Relaxed structures: amorphous Si58Y42 oxynitride with 34% N

A learned potential made each cell by melting and quenching, and set its density. DFT then relaxed only the atoms.

A cell of the glass (N17O32Si19Y13), relaxed in r2SCAN:
81
Lattice="10.1519 0 0 0 10.1519 0 0 0 10.1519" pbc="T T T"
O 6.087 0.671 0.18
Y 2.509 7.534 0.154
Y 6.742 2.734 0.305
O 5.123 4.334 0.317
O 4.548 8.435 0.416
Si 0.401 0.734 0.884
O 8.787 3.917 0.866
Y 7.534 9.184 1.089
N 1.181 9.358 1.05
N 2.914 5.509 1.285
O 6.886 6.93 1.274
Si 2.985 1.9 1.369
N 8.95 0.86 1.482
O 1.4 1.782 1.75
Si 4.294 4.554 1.79
O 3.816 0.56 1.911
Si 4.38 9.141 1.874
O 6.878 2.265 2.434
N 3.682 3.046 2.375
Si 9.276 4.257 2.382
O 0.726 4.476 2.518
Si 1.826 5.698 2.593
Si 1.624 8.74 2.615
O 5.842 9.382 2.583
Si 6.785 6.117 2.69
N 3.25 8.189 2.686
Si 8.354 1.639 2.846
N 5.418 5.189 2.838
N 0.836 7.122 2.76
O 8.594 8.356 2.983
N 8.47 5.606 3.091
O 9.156 2.963 3.356
Si 9.422 7.067 3.468
Y 5.161 1.654 3.594
O 1.3 9.765 3.821
O 2.53 5.322 4.018
O 8.025 0.781 4.194
O 6.574 6.903 4.188
Y 2.042 3.152 4.447
Y 4.244 6.665 4.438
Y 7.008 8.983 4.491
O 4.186 2.91 5.045
O 5.336 0.101 5.131
O 9.421 7.065 5.163
O 0.589 1.674 5.312
Si 1.359 0.184 5.363
Y 7.558 5.367 5.788
O 5.183 5.191 5.875
O 7.323 3.167 6.043
N 2.833 0.545 6.06
N 3.998 8.101 6.177
Y 8.8 1.012 6.25
Si 4.264 3.932 6.286
N 0.304 9.439 6.305
Si 4.281 9.8 6.313
Si 0.174 7.779 6.483
O 7.722 9.219 6.494
N 1.524 6.722 6.729
N 2.621 4.091 6.759
O 9.936 4.443 6.772
Si 1.252 5.072 7.161
O 6.949 6.759 7.386
Si 3.02 7.458 7.413
Si 6.73 2.949 7.535
O 5.079 3.276 7.607
Si 7.798 8.124 7.688
O 9.328 7.549 7.775
N 4.753 0.116 7.895
N 7.278 1.49 8.175
Y 2.495 0.596 8.343
O 2.319 8.618 8.394
O 7.431 4.047 8.564
N 3.729 6.429 8.594
Si 6.2 0.192 8.742
O 1.16 4.844 8.846
Y 9.629 3.498 8.998
N 7.088 8.827 9.035
Y 3.314 4.281 9.127
Y 5.766 6.804 9.405
O 0.428 1.407 9.475
O 3.163 2.114 9.925

A cell of the glass (N16O33Si18Y14), relaxed in r2SCAN:
81
Lattice="10.1601 0 0 0 10.1601 0 0 0 10.1601" pbc="T T T"
Y 0.714 1.028 0.035
O 1.031 3.547 0.189
O 4.593 8.796 0.302
Si 9.593 3.739 0.51
O 3.044 5.783 0.72
N 6.529 3.164 0.906
O 7.411 0.362 0.958
Y 3.083 3.638 0.959
Si 8.607 9.406 0.961
O 9.109 2.279 1.104
O 6.442 6.178 1.341
O 8.025 7.953 1.314
Si 7.479 1.919 1.5
Y 1.537 7.186 1.478
O 9.206 4.804 1.671
Si 4.433 9.15 1.861
O 9.856 9.926 1.866
O 2.081 1.663 2.003
O 4.426 0.567 2.182
Si 6.73 7.253 2.637
O 3.216 8.34 2.564
O 5.79 8.654 2.6
Si 3.432 1.592 2.936
O 4.103 3.061 2.894
O 7.282 1.87 3.109
Y 6.215 4.164 3.198
Si 9.643 4.689 3.308
N 0.788 5.814 3.331
O 5.656 6.34 3.6
Y 0.504 0.998 3.752
O 7.752 7.86 3.763
N 0.023 3.172 3.87
N 8.22 5.054 4.178
Y 7.111 10.035 4.263
O 2.916 1.054 4.414
Y 4.168 7.676 4.607
Si 1.7 5.81 4.772
O 9.32 9.803 4.805
O 3.307 5.479 4.858
O 4.996 9.839 4.913
N 1.615 7.444 5.221
Y 9.267 7.48 5.239
Si 0.099 3.237 5.564
N 6.173 3.856 5.734
Si 3.822 0.426 5.751
Si 7.762 4.693 5.805
O 0.598 1.74 5.948
O 0.967 4.723 5.903
O 7.117 1.185 6.028
N 8.861 3.524 6.522
O 5.342 7.058 6.467
O 7.572 8.689 6.491
Si 6.159 2.336 6.625
N 3.093 9.347 6.64
Y 4.432 5.069 6.712
N 4.41 1.749 6.793
N 7.941 6.104 6.753
Si 1.938 8.071 6.759
Y 9.147 0.219 6.932
Si 6.844 7.353 7.092
N 0.401 8.509 7.409
O 2.603 6.816 7.697
O 2.842 3.928 7.826
Si 3.39 2.425 8.125
Si 8.51 3.049 8.141
N 6.816 2.649 8.212
Y 1.025 5.221 8.318
O 2.183 1.408 8.514
O 9.415 1.742 8.53
O 6.589 7.444 8.719
Y 3.521 9.847 8.858
O 5.401 4.768 9.026
Si 0.45 8.363 9.117
N 8.968 4.287 9.215
Si 5.826 3.207 9.521
N 4.309 2.387 9.553
O 9.231 9.34 9.57
N 0.215 6.804 9.755
Y 8.142 6.309 9.864
N 1.738 9.125 9.939
Y 4.875 6.619 10

A cell of the glass (N17O32Si19Y13), relaxed in r2SCAN:
81
Lattice="10.1519 0 0 0 10.1519 0 0 0 10.1519" pbc="T T T"
O 9.831 1.619 0.011
O 7.464 8.051 0.067
O 4.624 9.992 0.132
Y 1.222 3.187 0.569
O 2.443 1.116 1.033
Si 6.745 2.296 1.07
N 7.439 3.858 1.246
O 1.874 8.399 1.192
O 9.437 6.88 1.263
Si 2.66 7.01 1.289
Si 4.026 0.595 1.441
Si 4.149 3.454 1.358
Si 5.416 6.096 1.475
Si 9.31 1.375 1.585
N 5.036 2.038 1.569
O 9.937 9.997 1.745
N 4.294 7.319 1.881
N 7.684 1.143 1.955
Y 8.025 8.669 2.019
O 4.799 4.736 2.097
O 6.891 6.212 2.239
O 2.752 3.532 2.307
N 0.145 2.412 2.509
N 1.74 6.056 2.505
Si 7.542 4.689 2.736
Si 10.119 6.476 2.682
N 3.698 9.873 2.846
Y 1.552 0.166 3.138
N 9.22 5.028 3.135
Si 4.576 8.468 3.186
O 6.15 8.873 3.333
Si 2.495 4.771 3.41
N 9.801 7.887 3.632
Si 9.95 3.581 3.723
O 6.801 3.94 3.973
O 1.257 4.175 4.328
Y 7.285 1.632 4.385
O 3.585 4.994 4.588
O 5.054 1.838 4.691
O 4.223 7.803 4.666
O 2.165 1.491 4.849
Si 8.804 8.11 4.939
O 7.453 7.064 5.036
N 9.272 2.909 5.083
O 8.116 9.615 5.063
Si 3.684 1.52 5.502
Y 5.463 3.862 5.937
Y 5.941 8.811 5.856
O 3.855 10.095 6.029
Y 3.155 6.465 6.198
Y 1.34 3.123 6.395
N 9.329 7.481 6.464
N 7.1 2.369 6.595
Si 8.479 3.394 6.56
Si 7.855 6.525 6.595
O 1.65 8.547 6.581
N 3.624 2.587 6.809
N 7.926 4.943 7.015
Si 2.997 9.327 7.181
O 1.602 5.345 7.423
O 6.715 7.357 7.405
Si 0.209 8.314 7.437
O 3.998 8.097 7.502
O 9.633 2.774 7.61
O 4.385 5.268 7.597
O 6.135 10.047 7.802
O 9.87 9.705 8.082
Y 8.091 1.054 8.19
O 2.627 0.146 8.386
Y 4.685 1.57 8.654
O 0.639 7.449 8.772
Si 1.303 5.92 8.934
Si 4.17 5.21 9.24
Y 5.626 8.294 9.197
O 6.706 1.959 9.616
O 0.264 4.929 9.691
N 2.763 6.2 9.847
N 3.74 3.629 9.858
N 5.566 5.946 9.946
Y 8.074 5.786 10.021
Y 1.054 9.79 9.962

A cell of the glass (N17O32Si19Y13), relaxed in r2SCAN:
81
Lattice="10.1519 0 0 0 10.1519 0 0 0 10.1519" pbc="T T T"
Si 1.649 1.111 0.122
N 7.793 3.674 0.194
Si 8.637 7.819 0.3
O 4.722 8.306 0.638
O 5.44 5.552 0.808
O 7.208 8.464 0.881
Y 8.171 0.494 1.048
O 0.295 1.497 0.988
O 2.566 0.189 1.102
Si 0.519 5.774 1.337
O 5.951 2.714 1.449
Y 2.657 8.158 1.439
N 9.946 7.395 1.46
N 2.178 5.777 1.669
Si 7.408 3.453 1.899
Si 5.62 8.637 2.001
O 6.158 0.012 2.342
Si 5.74 5.711 2.388
O 9.869 4.823 2.525
O 8.295 2.304 2.631
Y 4.091 1.071 2.831
N 7.254 4.884 2.839
O 6.146 7.268 2.816
O 8.709 9.503 2.821
O 2.557 3.349 2.894
Si 9.602 8.21 2.938
Y 0.539 2.401 2.988
O 4.16 8.805 2.987
Si 2.784 4.977 3.136
N 4.42 5.37 3.338
Si 8.707 5.436 3.587
O 8.931 7.032 3.816
O 0.833 8.648 3.775
O 2.161 0.822 3.941
O 5.395 1.72 4.347
O 1.868 5.55 4.354
Y 7.319 0.494 4.471
O 9.873 0.976 4.474
Si 0.99 10.148 4.669
Y 4.827 7.075 4.887
O 9.099 5.072 5.151
O 6.104 8.913 5.254
Y 0.999 7.031 5.623
O 7.201 3.737 5.868
O 8.548 9.024 5.879
Y 5.047 3.003 6.009
O 4.365 5.093 6.167
O 1.223 9.545 6.161
N 6.994 6.614 6.339
Si 7.874 5.194 6.361
N 3.123 7.439 6.401
Si 7.152 8.318 6.389
N 6.738 1.569 6.952
O 3.109 2.478 7.131
Si 8.039 2.701 7.068
N 9.492 1.912 7.246
Si 3.442 5.945 7.181
O 0.157 7.276 7.674
Y 9.534 9.849 7.685
N 8.434 4.376 7.798
N 1.98 5.25 7.791
Y 1.103 3.105 7.883
N 6.775 9.016 7.932
Y 2.789 9.121 7.866
Si 6.138 0.439 8.102
N 4.435 0.478 8.339
Si 3.801 2.054 8.594
O 4.303 6.169 8.564
Si 1.05 6.376 8.699
O 1.3 0.329 8.862
N 5.028 3.218 8.973
Y 6.013 7.262 9.285
Si 8.623 4.938 9.417
O 2.008 7.485 9.476
O 6.765 1.196 9.566
N 8.066 6.495 9.629
N 2.518 2.49 9.713
O 9.199 9.216 9.814
Si 6.309 2.784 9.933
N 0.209 5.226 9.855
Y 3.553 4.73 10.067

A cell of the glass (N16O33Si18Y14), relaxed in r2SCAN:
81
Lattice="10.1601 0 0 0 10.1601 0 0 0 10.1601" pbc="T T T"
N 1.677 4.621 0.018
Si 10.137 5.148 0.032
O 2.604 7.349 0.045
O 7.988 10.005 0.096
N 7.109 6.848 0.411
Y 4.187 8.652 0.543
O 4.356 2.272 0.568
O 9.214 3.957 0.735
Si 5.829 2.919 0.853
O 2.315 0.029 0.992
Y 2.168 2.516 1.015
Y 8.825 8.172 1.131
O 5.796 4.467 1.302
O 10.132 6.217 1.311
Si 6.096 6.055 1.522
O 6.84 2.088 1.82
N 4.621 6.832 1.934
Y 2.258 6.001 2.004
O 1.072 3.686 2.719
N 4.597 9.42 2.828
O 3.183 2.076 2.945
Y 9.189 4.789 2.942
O 7.118 6.018 2.876
O 7.835 8.978 2.908
Si 4.378 7.801 3.348
Y 2.52 10.135 3.26
Y 6.219 0.678 3.387
O 0.419 6.271 3.675
N 0.568 1.265 3.848
O 3.511 4.711 3.84
N 2.596 7.724 3.78
Si 3.654 3.108 4.133
Si 0.908 2.883 4.174
Si 8.301 8.718 4.445
Si 6.682 6.222 4.478
Si 0.99 7.493 4.539
N 10.053 8.841 4.477
N 5.17 2.51 4.555
N 5.273 7.175 4.652
O 9.903 3.756 4.916
O 7.937 7.2 5.01
Si 0.347 0.212 5.141
O 2.278 2.95 5.186
N 7.022 4.747 5.185
N 7.338 9.846 5.313
Si 6.21 3.325 5.577
Y 3.273 6.096 5.719
O 1.978 10.123 5.669
O 7.471 2.344 6.015
O 1.145 7.015 6.071
Si 8.001 0.828 6.394
N 9.671 0.714 6.487
Y 5.697 8.36 6.648
O 4.406 0.256 6.737
Y 8.848 4.705 6.821
O 3.356 8.113 6.936
Si 2.974 9.677 6.945
O 5.328 3.565 7.022
O 5.01 6.225 7.068
Y 1.057 2.017 7.519
O 2.267 5.31 7.612
O 7.319 0.661 7.908
Si 5.535 4.98 7.933
O 9.539 3.124 8.1
N 7.142 5.178 8.241
N 7.435 8.075 8.182
Y 1.345 7.353 8.396
N 2.19 10.083 8.369
Y 4.824 1.698 8.465
O 2.835 2.842 8.57
Si 2.793 4.472 8.877
N 9.518 6.111 8.892
Si 7.747 6.558 8.981
Si 7.129 9.522 8.977
O 4.392 4.791 9.126
O 5.497 9.706 9.241
O 6.473 2.707 9.519
Y 8.542 2.13 9.826
Si 1.327 10.078 9.822
O 0.59 1.398 9.867
O 0.31 8.845 9.905

A cell of the glass (N17O32Si19Y13), relaxed in r2SCAN:
81
Lattice="10.1519 0 0 0 10.1519 0 0 0 10.1519" pbc="T T T"
O 5.447 3.729 0.339
O 5.92 0.981 0.624
O 9.931 8.505 0.606
Y 4.633 9.223 0.958
Y 9.525 0.552 1.1
O 2.872 4.8 1.408
Y 5.089 5.815 1.48
O 8.277 2.533 1.682
O 10.025 4.8 1.654
Y 8.529 7.184 1.785
O 7.459 5.101 1.874
O 3.036 2.208 1.956
O 6.49 8.068 2.035
Y 6.041 2.385 2.184
Si 8.674 4.037 2.233
O 3.832 7.516 2.29
O 2.724 9.711 2.38
Si 3.19 3.743 2.613
O 0.67 1.18 2.826
Si 2.297 1.073 2.945
O 8.21 9.735 2.991
N 4.787 4.105 3.116
N 5.55 0.241 3.309
Si 2.844 8.278 3.348
Si 6.701 9.124 3.339
N 1.359 7.593 3.692
O 2.192 3.831 3.875
N 8.975 3.772 3.898
Y 0.683 5.319 4.081
N 3.011 1.234 4.434
Y 9.301 1.205 4.518
N 9.112 6.95 4.452
Si 4.403 0.291 4.622
Si 5.048 4.761 4.7
N 6.731 5.219 4.819
O 4.32 6.231 4.765
N 6.526 8.061 4.789
N 3.784 8.793 4.79
Si 0.29 8.017 4.969
Si 7.793 3.934 5.068
Si 7.597 6.716 5.177
O 6.998 2.482 5.25
Si 4.9 7.629 5.374
O 10.054 9.535 5.368
O 4.499 3.806 5.851
Y 2.606 2.743 6.055
N 5.044 0.709 6.158
N 0.172 2.242 6.208
O 1.109 7.474 6.348
O 8.46 4.175 6.544
N 1.043 4.805 6.49
Si 6.413 1.583 6.584
O 7.736 0.599 6.765
O 7.748 6.646 6.813
Si 10.011 3.693 6.966
N 5.017 7.584 7.089
Si 1.349 6.241 7.381
O 2.149 0.874 7.607
Y 3.899 9.582 7.566
Y 7.339 8.586 7.654
Y 9.951 0.734 7.792
O 2.922 6.09 7.903
O 9.523 8.783 8.149
N 6.129 2.316 8.227
Si 4.464 6.461 8.244
O 5.3 4.99 8.32
Y 7.802 5.165 8.51
O 9.716 3.698 8.6
O 5.861 9.75 8.77
N 3.228 2.993 8.889
N 0.558 6.398 8.895
Si 4.897 3.433 8.969
Si 2.482 1.461 9.146
Si 6.592 0.989 9.307
Si 9.637 7.657 9.328
O 8.2 0.768 9.454
N 8.06 7.029 9.625
O 3.369 0.19 9.672
O 4.602 7.114 9.747
O 0.973 1.491 9.829
Y 1.292 4.489 9.98
